Relaxed structures: amorphous SiO2/HfO2 with an oxide layer of 75% Mg and 25% Te

Each slab has the added oxide between SiO2 below and HfO2 above. Learned potentials melted, quenched and relaxed it. DFT then relaxed only its middle, for up to 12 steps.

A slab (Hf24Mg6O106Si24Te2), relaxed in r2SCAN:
162
Lattice="10.5 0 0 0 10.5 0 0 0 29" pbc="T T F"
O 5.676 0.878 5.338
O 5.989 3.707 5.47
O 4.788 8.552 5.554
O 7.83 5.786 5.745
O 5.156 6.067 6.1
Si 5.959 2.256 6.22
Si 6.423 5.077 6.246
O -0.001 6.681 6.193
O 2.629 6.923 6.232
Si 5.198 10.013 6.157
Si 4.192 7.309 6.46
O 2.158 2.069 6.614
O 1.403 4.589 6.609
Si 8.938 6.659 6.6
O 8.448 8.192 6.593
O 8.978 0.225 6.828
O 7.445 2.252 6.843
O 3.774 10.405 6.826
Si 1.363 6.176 6.933
O 10.113 2.678 7.136
O 6.44 9.789 7.178
O 4.737 2.256 7.32
Si 1.163 3.161 7.296
Si 3.377 1.341 7.41
Si 8.837 1.728 7.441
Si 8.029 9.513 7.386
O 6.666 4.734 7.84
O 8.926 6.031 8.111
O 4.245 7.67 8.057
O 1.363 6.406 8.56
O 6.693 7.176 8.681
Si 7.486 5.762 8.794
O 2.813 1.052 8.907
O 1.645 3.34 8.852
O 8.643 1.626 9.048
O 8.263 9.516 8.996
Si 5.213 7.354 9.298
Si 8.09 0.341 9.949
Si 2.354 2.293 9.861
Si 1.448 7.206 10.021
O 4.84 6.065 10.234
O 0.144 8.216 10.221
O 7.686 5.23 10.29
O 2.665 8.317 10.347
O 5.258 8.624 10.268
O 6.635 0.657 10.627
O 3.695 2.893 10.572
O 1.317 1.897 11.027
O 1.524 6.046 11.076
Si 3.956 8.701 11.249
O 9.05 10.275 11.18
O 8.447 7.514 11.399
Si 9.594 8.677 11.351
Si 7.902 6.024 11.691
O 4.197 10.233 11.793
Si 4.918 6.072 11.877
Si 5.698 0.45 11.985
Si 4.07 3.077 12.133
O 4.182 7.467 12.347
O 4.392 4.641 12.44
O 6.46 6.141 12.399
O 5.333 2.051 12.523
O 8.978 5.125 12.53
Si 1.282 2.212 12.635
Mg 0.605 5.581 12.573
O 0.368 3.606 12.874
O 10.085 8.858 12.87
O 2.792 2.684 13.038
O 6.505 10.188 13.114
Mg 9.332 0.481 13.239
O 8.424 2.42 13.224
O 0.638 1.07 13.466
Si 9.308 3.741 13.478
O 0.9 6.737 14.055
Mg 6.706 2.465 14.274
Hf 9.954 8.175 14.776
Mg 6.078 9.387 14.883
O 9.353 4.244 14.973
O 8.569 6.92 14.974
O 9.183 10.196 15.068
O 6.503 4.123 15.29
O 6.75 0.935 15.507
Te 1.653 5.984 15.815
O 3.897 2.438 15.862
O 3.525 6.39 15.915
O 4.498 9.331 16.006
Si 8.044 0.13 16.191
Hf 7.949 5.277 16.165
O 0.827 7.742 16.23
Mg 4.824 4.287 16.392
O 7.344 9.182 16.443
Mg 4.787 0.722 16.601
Te 2.246 2.268 16.803
O 6.505 6.499 16.966
O 8.562 1.023 17.445
Hf 4.092 7.905 17.413
O 8.607 4.031 17.71
O 3.027 0.894 17.819
O 2.692 3.79 17.753
O 1.594 6.062 17.774
O 9.241 6.501 17.756
O 5.812 3.919 18.025
O 9.4 9.04 18.041
Hf 7.587 7.86 18.144
O 5.767 1.175 18.177
O 2.381 8.7 18.19
Hf 7.311 2.559 18.428
Hf 0.459 7.747 18.395
O 5.657 8.639 18.411
O 4.094 6.346 18.845
O 0.576 1.04 19.07
Hf 9.365 0.084 19.425
Hf 9.212 5.17 19.446
Hf 2.179 4.991 19.484
Hf 5.635 5.23 19.508
Hf 2.17 10.332 19.47
O 7.409 6.364 19.571
Hf 5.943 10.305 19.584
O 7.684 1.192 19.861
O 0.502 3.947 19.895
O 0.388 6.445 19.86
O 7.631 9.139 19.912
O 7.538 3.856 20.024
O 0.537 9.168 19.998
O 4.035 9.772 20.045
O 3.959 4.077 20.087
O 2.272 5.148 21.64
O 5.769 5.151 21.64
O 9.263 5.152 21.641
O 2.271 10.398 21.641
O 5.77 10.402 21.642
O 9.263 10.403 21.642
O 2.275 2.622 21.832
O 5.775 2.625 21.838
O 9.275 2.627 21.838
O 2.276 7.873 21.834
O 5.776 7.876 21.838
O 9.274 7.877 21.838
Hf 0.525 3.739 22.125
Hf 4.025 3.74 22.125
Hf 7.524 3.742 22.127
Hf 0.526 8.989 22.125
Hf 4.026 8.99 22.126
Hf 7.524 8.992 22.129
Hf 2.275 1.153 23.225
Hf 5.775 1.155 23.228
Hf 9.274 1.156 23.227
Hf 2.276 6.402 23.223
Hf 5.775 6.403 23.227
Hf 9.274 6.406 23.226
O 0.522 5.11 23.593
O 4.025 5.109 23.596
O 7.52 5.112 23.599
O 0.522 10.36 23.595
O 4.026 10.36 23.597
O 7.52 10.363 23.602
O 0.527 2.301 23.651
O 4.023 2.301 23.652
O 7.526 2.305 23.653
O 0.527 7.551 23.651
O 4.024 7.551 23.652
O 7.526 7.554 23.654

A slab (Hf24Mg6O106Si24Te2), relaxed in r2SCAN:
162
Lattice="10.5 0 0 0 10.5 0 0 0 28" pbc="T T F"
O 1.223 1.496 5.044
O 0.797 4.043 5.037
O 8.543 4.627 5.013
O 10.306 6.548 5.035
O 3.434 2.932 5.328
O 5.775 4.204 5.274
O 0.224 9.252 5.373
Si 10.056 5 5.517
Si 1.808 2.898 5.653
Si 1.114 0.074 5.825
Si 7.151 4.893 5.837
O 6.842 6.506 5.869
O 2.092 7.518 5.865
Si 0.482 7.724 5.917
O 2.669 10.062 5.878
Si 4.738 3.371 6.231
O 4.549 8.046 6.175
Si 3.081 8.616 6.513
Si 5.918 7.465 6.806
O 5.706 2.26 7.001
O 10.038 4.964 7.148
O 0.391 0.531 7.193
O 1.788 3.089 7.29
O 7.397 4.171 7.284
O 6.677 8.809 7.288
O 8.363 1.619 7.378
O 4.088 4.281 7.427
O 0.072 7.45 7.492
Si 7.131 2.637 7.768
Si 9.507 0.617 8.001
O 5.611 6.534 8.098
O 2.691 8.867 8.078
O 8.942 9.605 8.105
Si 2.647 4.184 8.163
O 1.87 5.605 8.152
Si 0.286 5.98 8.173
Si 7.537 9.067 8.633
O 9.981 1.404 9.32
O 6.853 2.535 9.329
O 7.569 7.59 9.405
Si 6.524 6.315 9.472
O 10.073 6.073 9.603
Si 3.072 9.326 9.571
O 6.928 10.061 9.739
O 2.682 3.904 9.813
O 7.404 4.993 9.898
O 4.367 10.262 9.869
O 1.806 10.171 10.169
O 3.267 7.932 10.345
Si 7.319 3.485 10.539
O 5.392 6.29 10.614
Si 10.04 1.921 10.825
Si 5.701 10.071 10.835
O 0.275 8.246 11.004
O 8.72 2.824 11.095
Si 0.021 6.635 11.051
O 0.79 2.865 11.231
Si 1.895 4.095 11.266
Si 4.431 7.372 11.334
Si 0.79 9.736 11.34
O 1.184 5.582 11.432
O 10.233 0.464 11.614
O 5.468 8.62 11.581
O 6.209 3.346 11.685
O 5.998 0.575 12.008
O 9.309 6.576 12.151
O 3.667 6.769 12.559
O 2.64 3.94 12.712
O 1.611 9.604 12.765
Si 6.325 3.766 13.249
Te 8.139 7.598 13.273
Te 2.853 0.431 13.405
O 7.913 4.157 13.379
O 8.56 9.418 13.435
Mg 7.163 0.906 13.458
O 5.435 5.03 13.51
O 8.877 1.719 14.085
Hf 3.659 5.599 14.16
O 6.027 2.507 14.279
Mg 1.56 3.201 14.26
O 1.429 1.231 14.363
Si 8.842 3.324 14.432
O 10.315 3.986 14.434
O 1.886 6.94 14.566
O 3.651 9.773 14.562
Mg 10.021 0.201 14.66
O 9.193 7.132 14.776
Mg 0.446 5.752 15.117
O 4.528 7.161 15.16
O 2.429 4.427 15.501
Hf 2.8 8.222 15.739
O 8.054 3.573 15.832
O 4.948 4.781 16.139
O 9.527 9.826 16.348
Hf 5.851 2.823 16.488
O 6.736 8.602 16.471
O 1.535 9.494 16.538
Hf 8.596 8.062 16.558
O 4.432 1.244 16.703
Hf 5.623 6.731 16.795
O 7.022 1.113 16.902
O 10.294 5.662 16.936
O 7.539 6.213 16.994
O 2.529 6.698 17.158
Mg 5.639 10.145 17.191
Hf 3.15 4.607 17.474
O 4.335 8.564 17.486
Hf 8.62 4.506 17.59
O 2.113 2.993 18.106
O 6.97 3.443 18.149
Hf 0.372 9.746 18.131
O 4.558 3.293 18.167
O 9.411 2.746 18.272
O 9.621 8.089 18.267
Hf 3.684 1.574 18.547
O 4.765 6.043 18.476
Hf 7.73 1.595 18.67
Hf 0.361 6.534 18.682
Hf 3.379 7.501 18.882
O 1.846 0.518 19.049
O 1.545 8.284 19.018
O 9.217 0.25 19.124
O 5.514 0.502 19.115
Mg 0.597 2.316 19.059
O 2.127 5.557 19.218
O 9.252 5.449 19.259
O 0.29 1.574 20.824
O 3.797 1.57 20.819
O 7.302 1.57 20.819
O 0.3 6.826 20.832
O 3.806 6.825 20.824
O 7.301 6.823 20.828
O 0.297 4.3 21.022
O 3.801 4.297 21.009
O 7.3 4.295 21.018
O 0.295 9.545 21.024
O 3.796 9.545 21.018
O 7.3 9.542 21.02
Hf 2.046 0.162 21.307
Hf 5.549 0.159 21.301
Hf 9.046 0.162 21.308
Hf 2.051 5.416 21.308
Hf 5.551 5.414 21.306
Hf 9.048 5.415 21.314
Hf 0.296 2.827 22.408
Hf 3.799 2.827 22.4
Hf 7.297 2.823 22.405
Hf 0.298 8.078 22.418
Hf 3.799 8.076 22.411
Hf 7.298 8.075 22.414
O 2.046 1.535 22.775
O 5.549 1.531 22.77
O 9.044 1.532 22.781
O 2.051 3.975 22.83
O 5.545 3.973 22.831
O 9.046 3.974 22.838
O 2.057 6.784 22.783
O 5.549 6.781 22.784
O 9.047 6.783 22.79
O 2.048 9.227 22.838
O 5.548 9.225 22.834
O 9.046 9.226 22.842

A slab (Hf24Mg6O106Si24Te2), relaxed in r2SCAN:
162
Lattice="10.5 0 0 0 10.5 0 0 0 29" pbc="T T F"
O 4.267 8.167 5.444
O 5.078 5.465 5.497
O 4.216 2.88 5.572
O 3.462 0.288 5.686
O 9.48 2.924 5.884
O 6.843 3.628 5.936
O 1.594 2.156 5.966
Si 5.203 6.975 6.123
O 1.657 8.867 6.083
Si 3.172 1.799 6.243
Si 5.261 3.991 6.197
O 6.788 7.422 6.225
Si 3.259 9.254 6.194
O 10.28 0.239 6.319
O 8.656 5.58 6.406
Si 0.085 1.847 6.515
Si 8.335 3.964 6.511
O 9.494 8.159 6.455
Si 0.212 9.227 6.806
Si 8.275 7.118 6.887
O 4.516 6.729 7.562
O 4.916 3.97 7.809
O 3.715 9.208 7.764
O 3.427 1.845 7.854
O 0.013 2.103 8.116
O 8.313 3.641 8.091
O 0.502 9.185 8.424
O 8.092 7.309 8.507
Si 3.869 7.798 8.562
Si 4.4 2.756 8.783
Si 9.313 2.744 8.985
O 2.362 7.375 8.99
O 5.733 1.923 9.177
Si 1.06 8.135 9.507
O 8.313 1.627 9.636
O 10.397 7.033 9.805
O 3.548 3.25 10.035
Si 8.785 7.264 9.97
O 4.625 7.904 9.982
Si 6.904 2.137 10.262
O 9.958 3.524 10.25
O 6.942 3.719 10.539
O 7.899 6.187 10.749
O 8.755 8.698 10.787
O 1.451 9.012 10.815
O 2.084 1.163 10.865
O 5.283 5.68 11.123
Si 2.837 2.572 11.335
Si 6.796 5.129 11.281
Si 4.482 7.064 11.393
O 6.718 1.308 11.647
Si 0.071 3.938 11.697
Si 1.534 10.392 11.675
O 1.63 3.55 11.787
O 10.39 0.144 11.971
O 2.955 6.957 11.994
O 10.352 5.427 12.086
Si 9.362 9.369 12.119
O 3.861 2.345 12.5
O 5.199 7.969 12.549
O 7.106 4.839 12.817
Mg 1.05 6.669 12.764
O 9.819 2.993 12.915
O 10.251 8.354 13.044
O 8.021 9.874 12.976
O 2.491 10.133 12.975
Si 6.947 0.673 13.088
Mg 3.436 8.426 13.264
O 5.654 0.081 13.809
Mg 3.843 1.024 13.791
Mg 6.528 8.451 13.84
O 8.044 7.132 13.989
O 7.765 1.686 14.133
Si 7.501 5.588 14.173
Te 9.648 1.788 14.309
O 0.241 6.529 14.753
O 8.664 4.7 14.85
O 2.935 7.472 14.883
O 6.15 5.76 15.045
Te 9.766 8.095 15.06
O 3.243 1.782 15.581
O 0.913 9.131 15.569
O 6.206 8.428 15.758
Si 2.337 8.495 15.984
O 9.689 2.566 16.069
O 1.28 4.537 16.123
Mg 2.736 5.864 16.149
O 3.405 9.721 16.166
Hf 9.86 5.114 16.318
Si 3.507 0.729 16.773
Mg 2.076 2.924 16.763
Hf 6.082 6.524 16.866
O 9.826 7.092 16.965
O 4.373 5.34 17.143
O 7.748 5.37 17.259
O 2.276 7.546 17.302
Hf 6.177 9.654 17.294
O 4.963 0.813 17.453
O 7.493 0.83 17.811
O 2.357 1.119 17.84
O 7.568 8.03 17.928
O 10.303 0.305 18.036
Hf 9.227 1.84 18.102
O 5.075 8.046 18.068
O 9.72 4.078 18.273
O 6.118 3.368 18.448
O 2.443 3.89 18.487
Hf 9.562 7.72 18.926
Hf 4.415 4.439 18.974
Hf 7.659 4.547 19.061
O 6.023 5.866 19.257
Hf 2.33 7.68 19.33
O 0.658 8.886 19.336
Hf 1.324 0.35 19.392
Hf 6.129 1.471 19.425
O 0.677 6.28 19.364
O 5.963 9.927 19.453
O 0.426 2.238 19.625
Hf 0.892 4.253 19.578
Hf 6.519 7.991 19.628
O 8.111 2.494 19.793
O 3.012 9.532 19.846
O 4.348 2.481 19.928
O 3.379 6.013 19.917
O 8.553 6.205 19.907
O 8.464 9.084 19.946
O 1.978 0.746 21.501
O 7.228 0.743 21.501
O 1.978 4.244 21.503
O 7.226 4.245 21.503
O 1.978 7.745 21.5
O 7.228 7.741 21.5
O 4.506 0.745 21.702
O 9.758 0.742 21.701
O 4.506 4.248 21.701
O 9.756 4.239 21.702
O 4.507 7.746 21.699
O 9.757 7.743 21.698
Hf 3.395 2.496 21.985
Hf 8.645 2.491 21.987
Hf 3.395 5.997 21.986
Hf 8.646 5.992 21.985
Hf 3.395 9.494 21.986
Hf 8.646 9.493 21.985
Hf 0.734 0.741 23.088
Hf 5.981 0.743 23.088
Hf 0.732 4.24 23.088
Hf 5.98 4.245 23.089
Hf 0.731 7.741 23.087
Hf 5.983 7.743 23.087
O 2.029 2.492 23.459
O 4.835 2.497 23.514
O 7.276 2.493 23.457
O 10.088 2.49 23.513
O 2.029 5.995 23.459
O 4.838 5.997 23.512
O 7.28 5.996 23.46
O 10.089 5.991 23.51
O 2.029 9.493 23.459
O 4.837 9.494 23.512
O 7.278 9.496 23.457
O 10.088 9.491 23.512

A slab (Hf24Mg6O106Si24Te2), relaxed in r2SCAN:
162
Lattice="10.5 0 0 0 10.5 0 0 0 29" pbc="T T F"
O 6.141 0.869 5.5
O 4.824 8.987 5.621
O 6.362 3.542 5.726
O 5.346 5.989 5.678
O 8.602 1.873 5.787
O 3.577 0.885 6.12
Si 7.016 2.098 6.127
Si 4.957 0.007 6.228
O 10.083 3.88 6.25
O 0.947 1.643 6.261
O 9.335 6.486 6.311
Si 5.143 7.518 6.288
O 1.465 5.712 6.354
Si 9.977 2.309 6.596
Si 5.979 4.816 6.656
Si 10.425 5.354 6.806
O 6.708 7.78 6.768
Si 2.174 0.802 6.941
O 1.809 9.721 6.912
Si 7.979 6.825 7.186
O 3.753 7.246 7.151
O 7.331 5.355 7.375
Si 2.366 6.455 7.505
O 6.782 2.084 7.739
O 5.356 10.391 7.825
O 5.014 4.557 7.937
O 9.706 1.882 8.142
O 1.222 7.476 8.05
Si 1.21 9.049 8.26
O 10.347 5.186 8.421
O 2.41 1.189 8.537
O 8.545 7.534 8.506
O 10.334 9.829 8.535
Si 6.513 0.741 8.597
O 2.702 5.34 8.632
O 7.905 10.429 8.615
Si 9.359 0.531 8.976
Si 4.13 4.897 9.253
O 2.055 9.456 9.64
O 4.053 3.401 9.916
Si 2.289 0.53 10.007
O 5.982 1.302 9.981
Si 10.461 4.959 10.056
Si 8.366 7.145 10.08
O 6.907 6.487 10.175
O 4.51 6.077 10.318
O 9.193 0.949 10.496
Si 4.696 2.076 10.583
O 10.111 3.441 10.583
O 9.371 6.01 10.601
O 3.639 0.871 10.804
O 1.162 1.271 10.911
O 1.301 5.334 10.897
Si 10.228 1.957 11.207
O 8.474 8.351 11.18
Si 5.739 6.601 11.277
O 5.296 2.6 11.952
O 6.028 8.097 11.992
Si 1.59 5.517 12.504
O 5.87 5.519 12.453
Si 7.555 8.593 12.527
O 9.736 1.784 12.749
O 2.681 6.6 12.863
O 7.86 10.18 12.957
O 2.195 4.043 13.135
Si 5.606 2.237 13.441
O 0.24 5.561 13.433
Si 8.514 1.046 13.57
O 7.252 2.123 13.617
O 7.927 7.764 13.861
Si 6.059 5.19 14.024
O 4.631 1.25 14.205
O 5.308 3.673 14.234
O 7.597 4.813 14.318
Mg 9.112 6.104 14.295
Mg 3.361 6.426 14.65
Te 1.319 3.806 14.824
Te 3.905 9.576 14.937
O 5.252 6.168 14.978
O 9.006 1.156 15.113
O 2.702 2.716 15.434
O 2.783 8.094 15.46
Hf 7.895 3.073 15.727
O 2.599 0.081 15.825
O 2.101 5.278 15.797
O 9.643 7.242 15.89
Mg 7.87 8.186 15.931
O 6.267 1.597 16.058
Hf 4.607 2.749 16.054
O 9.314 4.426 16.142
Mg 0.901 8.136 16.095
O 5.164 9.512 16.339
O 6.367 4.008 16.627
Mg 9.548 0.569 17.074
O 7.992 9.753 17.212
O 7.472 6.884 17.393
O 4.023 4.082 17.509
Hf 9.496 5.895 17.53
Hf 6.351 0.302 17.611
O 0.75 1.716 17.593
O 8.185 2.014 17.555
O 1.045 6.936 17.621
O 0.522 9.58 17.641
O 4.166 1.438 17.661
Hf 2.26 0.418 17.773
O 4.251 6.633 17.805
Hf 2.474 5.443 18.029
Hf 6.043 5.523 17.955
O 0.492 4.599 18.285
O 8.16 4.79 18.658
O 2.754 9.316 18.928
O 5.879 9.296 18.946
Hf 0.796 2.879 19.232
Hf 4.234 2.861 19.224
Mg 7.574 8.031 19.192
Hf 4.376 8.068 19.226
Hf 0.901 8.176 19.157
Hf 7.7 2.969 19.253
O 5.845 4.064 19.396
O 9.557 7.281 19.393
O 6.122 1.536 19.485
O 2.586 4.061 19.517
O 2.444 1.532 19.637
O 2.467 6.839 19.699
O 6.003 6.788 19.714
O 9.52 1.999 19.769
O 0.767 2.809 21.336
O 4.261 2.811 21.334
O 7.769 2.808 21.333
O 0.766 8.058 21.331
O 4.261 8.06 21.331
O 7.769 8.059 21.328
O 0.77 0.282 21.526
O 4.269 0.286 21.525
O 7.77 0.283 21.527
O 0.771 5.53 21.527
O 4.269 5.534 21.526
O 7.771 5.532 21.52
Hf 2.519 1.403 21.818
Hf 6.02 1.401 21.817
Hf 9.521 1.4 21.818
Hf 9.521 6.649 21.814
Hf 2.519 6.652 21.817
Hf 6.021 6.65 21.812
Hf 0.77 4.065 22.92
Hf 4.269 4.068 22.917
Hf 7.771 4.066 22.913
Hf 0.769 9.313 22.916
Hf 4.268 9.317 22.915
Hf 7.77 9.313 22.914
O 2.518 2.775 23.29
O 6.018 2.776 23.285
O 9.52 2.773 23.289
O 2.522 5.218 23.347
O 6.022 5.216 23.341
O 9.518 5.216 23.343
O 2.517 8.025 23.286
O 6.019 8.024 23.28
O 9.519 8.022 23.283
O 2.52 10.466 23.345
O 6.019 10.464 23.343
O 9.52 10.463 23.345

A slab (Hf24Mg6O106Si24Te2), relaxed in r2SCAN:
162
Lattice="10.5 0 0 0 10.5 0 0 0 28" pbc="T T F"
O 1.266 4.502 5.004
O 0.423 7.21 5.112
O 9.204 5.132 5.181
O 2.024 1.841 5.329
O 6.231 4.824 5.369
O 7.524 7.031 5.438
O 1.295 9.807 5.397
O 6.347 9.361 5.519
Si 0.225 5.643 5.568
O 9.134 9.117 5.552
O 3.734 3.728 5.713
Si 2.143 3.384 5.833
Si 7.704 5.474 5.775
Si 0.193 8.676 5.837
O 3.873 10.435 5.921
Si 7.675 8.526 5.999
Si 2.305 0.413 6.063
Si 4.957 4.532 6.397
Si 5.14 9.681 6.594
O 4.251 5.845 7.036
O 0.579 5.734 7.162
O 7.866 5.01 7.324
O 4.654 8.32 7.333
O 1.551 3.405 7.375
O 0.396 8.59 7.429
O 2.048 0.667 7.646
O 5.615 3.677 7.614
O 7.579 8.41 7.625
O 5.914 10.472 7.796
O 7.849 2.363 8.063
Si 7.139 3.821 8.143
Si 4.088 7.032 8.123
Si 1.022 4.642 8.287
O 2.556 7.418 8.473
Si 7.001 9.549 8.619
Si 1.189 8.236 8.777
O 10.129 4.15 8.958
O 8.147 0.052 9.228
Si 2.264 0.534 9.231
O 2.205 4.635 9.398
O 5.065 6.738 9.438
Si 7.795 1.608 9.521
O 1.568 9.594 9.607
O 3.833 0.488 9.697
O 7.466 4.324 9.656
O 0.074 7.334 9.656
O 1.656 1.883 9.869
O 6.218 8.984 9.921
O 6.257 1.72 10.058
Si 9.027 4.017 10.12
O 7.782 7.036 10.221
Si 2.301 3.3 10.435
Si 6.202 7.443 10.412
O 8.842 2.417 10.513
Si 4.738 1.52 10.577
O 3.906 2.918 10.662
Si 9.362 6.883 10.684
O 9.414 5.262 11.103
O 1.435 3.731 11.655
O 5.74 7.335 11.997
O 4.938 0.844 12.057
O 9.597 7.65 12.082
Si 5.812 0.502 13.347
O 7.237 1.324 13.326
Mg 1.634 4.535 13.289
Si 5.395 8.013 13.45
O 6.334 9.426 13.487
O 10.04 1.933 13.552
O 3.841 8.505 13.627
Te 9.154 6.479 13.691
O 0.486 6.127 13.866
Mg 2.363 7.11 13.988
O 3.147 5.442 14.061
Si 8.595 1.536 14.205
O 2.081 2.884 14.273
Si 0.891 1.87 14.534
O 1.399 0.275 14.585
O 4.812 0.61 14.634
O 9.079 8.197 14.576
O 5.881 7.32 14.835
O 8.899 0.174 15.085
Hf 3.269 9.869 15.213
Mg 3.519 4.032 15.255
O 1.77 8.362 15.347
O 8.23 2.583 15.375
Mg 7.337 9.106 15.362
O 8.602 5.768 15.511
Hf 0.024 9.309 15.503
Mg 7.301 4.256 15.747
O 5.432 3.529 15.757
O 0.36 2.166 16.042
O 4.145 8.711 16.591
O 7.205 0.058 17.015
O 2.958 0.332 17.031
O 3.258 2.952 16.998
Hf 5.28 7.072 17.038
O 7.173 8.039 17.039
O 10.223 8.061 17.039
Hf 8.769 1.398 17.14
Te 5.174 2.149 17.064
O 3.528 5.861 17.136
O 0.002 0.031 17.216
O 6.798 5.522 17.253
O 0.053 5.567 17.33
Hf 8.75 6.64 17.431
Mg 1.627 6.844 17.427
Hf 1.517 1.684 17.701
O 7.234 2.76 17.689
O 9.96 2.556 18.308
O 1.839 8.415 18.61
Hf 3.574 9.537 18.637
O 5.034 3.134 18.733
Hf 3.402 4.51 18.703
O 5.212 8.194 18.74
Hf 7.013 9.444 18.712
Hf 10.452 9.281 18.842
Hf 0.103 4.34 18.856
Hf 6.76 4.339 18.873
O 1.815 3.196 18.976
O 8.726 8.135 19.043
O 8.657 5.305 19.14
O 5.218 0.229 19.188
O 8.696 0.27 19.158
O 1.649 0.381 19.275
O 5.169 5.556 19.278
O 1.764 5.672 19.263
O 3.459 4.419 20.897
O 6.963 4.411 20.9
O 10.459 4.414 20.898
O 3.454 9.665 20.897
O 6.96 9.662 20.902
O 10.451 9.665 20.901
O 3.459 1.689 21.099
O 6.96 1.686 21.106
O 10.457 1.69 21.101
O 3.457 6.942 21.083
O 6.956 6.936 21.091
O 10.454 6.939 21.087
Hf 1.706 0.575 21.387
Hf 5.207 0.575 21.393
Hf 8.708 0.572 21.394
Hf 1.706 5.824 21.375
Hf 5.205 5.822 21.381
Hf 8.707 5.82 21.381
Hf 3.46 3.161 22.483
Hf 6.961 3.157 22.488
Hf 10.461 3.16 22.485
Hf 3.456 8.405 22.477
Hf 6.957 8.403 22.481
Hf 10.455 8.404 22.48
O 1.708 4.45 22.849
O 1.71 2.009 22.914
O 5.209 2.009 22.92
O 8.711 2.007 22.922
O 5.207 4.448 22.853
O 8.711 4.448 22.856
O 1.707 7.254 22.903
O 5.204 7.253 22.907
O 8.706 7.251 22.908
O 1.702 9.694 22.852
O 5.202 9.693 22.855
O 8.705 9.692 22.861

A slab (Hf24Mg6O106Si24Te2), relaxed in r2SCAN:
162
Lattice="10.5 0 0 0 10.5 0 0 0 29" pbc="T T F"
O 4.432 2.27 5.413
O 1.666 3.479 5.53
O 6.175 0.134 5.698
O 7.003 2.709 5.831
O 9.395 3.806 5.757
Si 5.783 1.675 6.14
Si 3.135 2.977 6.146
O 8.606 9.774 6.082
O 7.207 5.324 6.373
O 6.801 7.912 6.355
O 0.163 8.031 6.405
Si 0.353 3.848 6.481
Si 7.929 3.869 6.483
Si 7.053 9.508 6.524
O 0.58 0.2 6.638
O 3.737 4.37 6.711
Si 10.016 9.482 6.821
O 2.503 6.864 6.857
O 0.433 5.36 7.098
O 2.725 1.775 7.151
Si 6.63 6.561 7.26
Si 0.928 6.899 7.311
Si 3.577 5.791 7.457
O 5.041 6.431 7.548
Si 1.262 1.297 7.641
O 0.365 2.667 7.628
O 5.627 1.62 7.774
O 8.175 3.65 8.07
O 6.676 9.743 8.097
O 9.646 9.429 8.389
O 7.392 6.573 8.704
Si 6.426 0.661 8.832
O 2.892 5.455 8.888
O 0.65 7.372 8.866
O 1.536 0.612 9.07
O 7.923 1.244 9.095
Si 7.987 2.833 9.461
Si 10.246 8.518 9.579
O 5.612 0.216 10.152
O 6.55 3.086 10.237
Si 8.038 6.679 10.216
O 9.337 3.002 10.332
O 3.881 3.602 10.32
Si 2.79 4.808 10.337
O 9.183 5.517 10.416
O 8.952 8.027 10.377
O 1.211 4.391 10.517
Si 1.605 0.132 10.593
O 0.685 9.294 10.66
Si 10.126 4.299 10.913
O 3.129 10.225 10.988
Si 5.204 3.221 11.233
O 6.912 6.785 11.311
Si 4.582 0.283 11.403
O 3.305 5.873 11.441
O 1.092 1.138 11.77
O 4.659 1.807 11.864
Mg 5.342 6.07 11.988
O 5.506 4.237 12.391
O 10.137 4.146 12.526
Te 7.352 10.088 12.514
O 9.231 0.37 12.641
O 5.13 9.819 12.624
Mg 2.861 6.3 13.183
O 6.905 1.296 13.322
Te 0.439 0.166 13.395
O 9.926 7.423 13.482
O 4.666 6.902 13.698
O 2.08 7.99 13.875
O 7.476 8.848 13.897
Mg 3.78 9.108 14.205
Hf 10.17 3.961 14.43
O 1.336 5.617 14.381
Si 0.762 7.213 14.357
O 0.992 1.808 14.489
Si 7.314 1.934 14.763
O 8.79 2.596 14.847
Hf 8.494 7.393 14.914
O 8.913 5.356 15.009
O 2.991 0.177 15.074
O 9.909 10.228 15.118
Si 5.021 6.631 15.26
O 6.36 3.104 15.376
O 6.628 6.525 15.531
Si 2.255 1.471 15.597
O 7.326 0.604 15.708
O 3.095 2.876 15.741
O 4.223 5.316 15.827
O 0.119 7.538 15.829
O 4.233 7.965 15.928
Mg 2.275 4.828 15.994
Si 8.674 10.319 16.113
O 0.608 3.745 16.329
Mg 7.601 4.629 16.297
O 8.3 8.768 16.497
Hf 4.853 3.302 16.732
O 1.661 1.251 17.198
O 9.208 0.723 17.411
O 5.192 1.579 17.517
O 1.957 6.279 17.537
O 8.899 6.353 17.632
Hf 10.385 2.526 17.713
O 6.221 4.454 17.735
Hf 3.561 7.855 17.837
O 8.713 3.61 17.888
Hf 0.131 7.578 17.855
O 5.448 7.159 18.085
Mg 7.399 7.796 18.105
O 1.662 8.876 18.219
O 3.697 4.211 18.48
O 3.96 9.609 18.635
O 6.928 9.573 18.797
O 9.469 8.733 18.937
Hf 2.092 0.227 18.998
Hf 5.47 0.469 19.08
O 0.456 3.855 19.139
Hf 5.386 5.515 19.136
Hf 2.05 5.101 19.21
Hf 9.051 5.114 19.16
Hf 8.689 10.492 19.25
O 0.212 1.112 19.523
O 0.239 6.379 19.595
O 3.598 1.341 19.723
O 7.217 1.407 19.74
O 7.287 6.211 19.692
O 3.546 6.583 19.662
O 1.939 0.05 21.309
O 8.946 0.049 21.31
O 5.44 0.054 21.309
O 1.938 5.299 21.31
O 5.437 5.302 21.308
O 8.946 5.301 21.31
O 1.938 2.578 21.506
O 5.435 2.581 21.502
O 8.936 2.578 21.507
O 1.935 7.828 21.509
O 5.434 7.829 21.506
O 8.932 7.827 21.508
Hf 0.187 1.465 21.793
Hf 3.686 1.466 21.793
Hf 7.185 1.468 21.794
Hf 0.184 6.715 21.796
Hf 3.684 6.717 21.795
Hf 7.183 6.716 21.796
Hf 1.938 4.051 22.895
Hf 5.435 4.052 22.893
Hf 8.939 4.051 22.894
Hf 1.936 9.302 22.895
Hf 5.435 9.303 22.894
Hf 8.936 9.301 22.895
O 0.187 0.095 23.267
O 3.685 0.097 23.266
O 7.187 0.096 23.264
O 0.187 2.905 23.317
O 3.688 2.906 23.319
O 7.184 2.907 23.319
O 0.188 5.346 23.27
O 3.685 5.347 23.267
O 7.187 5.346 23.265
O 0.183 8.155 23.32
O 3.686 8.157 23.32
O 7.181 8.155 23.322
